Relaxed structures: Al0.75Ga0.25As0.625P0.375/Al0.1875Ga0.8125As on GaAs0.625P0.375(001)

Each layer is strained to the substrate's lattice, and an alloy is one quasirandom cell.

Bulk Al0.75Ga0.25As0.625P0.375, strained in its (001) plane (12 Al, 10 As, 4 Ga and 6 P atoms), relaxed in r2SCAN+rVV10:
32
Lattice="7.8772 0 0 0 7.8772 0 0 0 11.1912" pbc="T T T"
Al 3.939 0 0.625
Al 3.939 3.938 0.607
Al 7.875 3.988 0.653
Al 7.875 7.829 0.671
As 1.985 3.955 2.073
As 5.891 3.958 2.076
As 1.985 7.861 2.074
As 5.891 7.857 2.077
Al 1.967 1.963 3.481
Ga 5.906 1.962 3.488
Al 2.018 5.914 3.536
Al 5.857 5.914 3.54
As 0.002 1.95 4.921
As 3.934 1.955 4.918
P 3.938 5.924 4.926
As 7.876 5.927 4.92
Al 0.001 3.939 6.313
Ga 3.941 3.983 6.277
Ga 3.943 7.834 6.344
Al 7.876 7.875 6.391
As 1.982 3.95 7.721
As 5.898 3.956 7.72
P 1.985 7.862 7.714
P 5.894 7.863 7.718
Al 2.022 1.922 9.078
Ga 5.861 1.927 9.08
Al 1.975 5.952 9.123
Al 5.9 5.955 9.127
As 0.004 1.957 10.468
P 3.939 1.955 10.469
P 3.938 5.921 10.469
P 7.876 5.922 10.462

Bulk Al0.1875Ga0.8125As, strained in its (001) plane (Al0.1875Ga0.8125As), relaxed in r2SCAN+rVV10:
{"group": "Pmm2", "cell": {"a": 7.877, "b": 7.877, "c": 11.455}, "sites": [["Al", "1a", 0, 0, 0.0625], ["Al", "1a", 0, 0, 0.562], ["Al", "1b", 0, 0.5, 0.562], ["As", "2e", 0.2496, 0, 0.6876], ["As", "2e", 0.2499, 0, 0.1875], ["As", "2f", 0.2498, 0.5, 0.6874], ["As", "2f", 0.2501, 0.5, 0.1873], ["As", "2g", 0, 0.2497, 0.9374], ["As", "2g", 0, 0.25, 0.4373], ["As", "2h", 0.5, 0.25, 0.9378], ["As", "2h", 0.5, 0.2501, 0.4378], ["Ga", "1b", 0, 0.5, 0.0622], ["Ga", "1c", 0.5, 0, 0.0628], ["Ga", "1c", 0.5, 0, 0.5629], ["Ga", "1d", 0.5, 0.5, 0.0625], ["Ga", "1d", 0.5, 0.5, 0.5629], ["Ga", "4i", 0.2504, 0.25, 0.3124], ["Ga", "4i", 0.2505, 0.2503, 0.8126]]}

A superlattice of the two layers (23 Al, 41 As, 25 Ga and 7 P atoms), relaxed in r2SCAN:
96
Lattice="7.8772 0 0 0 7.8772 0 0 0 33.9704" pbc="T T T"
Al 3.939 0.001 0.653
Al 0 3.949 0.686
Al 3.939 3.936 0.67
Al 0 7.865 0.67
As 1.977 3.949 2.115
As 5.9 3.95 2.114
As 1.978 7.865 2.089
As 5.9 7.861 2.089
Al 1.967 1.957 3.51
Ga 5.907 1.954 3.516
Al 2.01 5.92 3.555
Al 5.866 5.918 3.557
As 0.004 1.946 4.945
As 3.935 1.951 4.939
P 3.939 5.928 4.932
As 7.876 5.929 4.941
Al 0.002 3.939 6.327
Ga 3.942 3.987 6.285
Ga 3.943 7.831 6.358
Al -0.001 7.874 6.408
As 1.983 3.951 7.73
As 5.898 3.956 7.728
P 1.986 7.862 7.725
P 5.894 7.861 7.727
Al 2.022 1.922 9.081
Ga 5.859 1.925 9.083
Al 1.976 5.953 9.126
Al 5.9 5.955 9.131
As 0.003 1.955 10.467
P 3.938 1.953 10.467
P 3.938 5.925 10.467
P 7.876 5.926 10.459
Al 3.939 0 11.816
Al 3.94 3.939 11.782
Al 7.875 3.991 11.829
Al 7.875 7.828 11.862
As 1.986 3.958 13.238
As 5.89 3.962 13.241
As 1.985 7.86 13.265
As 5.891 7.855 13.266
Al 1.967 1.978 14.649
Ga 5.906 1.977 14.654
Al 2.026 5.902 14.712
Al 5.85 5.901 14.718
As 0.002 1.971 16.083
As 3.934 1.974 16.081
As 0 5.907 16.08
P 3.937 5.905 16.107
Ga 7.875 3.942 17.512
Ga 3.94 3.973 17.483
Ga 3.939 7.843 17.48
Al 7.875 7.874 17.507
As 1.978 3.944 18.924
As 5.899 3.945 18.926
As 1.975 7.873 18.92
As 5.901 7.871 18.922
Ga 1.981 1.969 20.345
Ga 5.895 1.969 20.345
Ga 1.973 5.91 20.355
Ga 5.903 5.909 20.357
As -0.001 1.969 21.767
As 3.938 1.97 21.788
As 0 5.909 21.782
As 3.938 5.908 21.789
Al 0 0.004 23.201
Ga 3.938 0.001 23.218
Al 0 3.936 23.2
Ga 3.938 3.939 23.217
As 1.964 0.001 24.638
As 5.912 0.001 24.638
As 1.965 3.938 24.637
As 5.911 3.938 24.637
Ga 1.973 1.971 26.068
Ga 5.904 1.971 26.068
Ga 1.972 5.907 26.067
Ga 5.904 5.907 26.067
As 0 1.966 27.493
As 3.938 1.968 27.498
As 0 5.911 27.493
As 3.938 5.909 27.5
Al 0 0 28.922
Ga 3.938 0.002 28.931
Ga 0 3.939 28.915
Ga 3.938 3.937 28.924
As 1.967 3.936 30.348
As 5.91 3.936 30.348
As 1.964 0.002 30.354
As 5.913 0.002 30.353
Ga 1.963 1.972 31.784
Ga 5.914 1.972 31.784
Ga 1.972 5.904 31.775
Ga 5.906 5.905 31.773
As 0 1.973 33.229
As 3.939 1.974 33.206
As 3.94 5.902 33.207
As 7.876 5.903 33.206
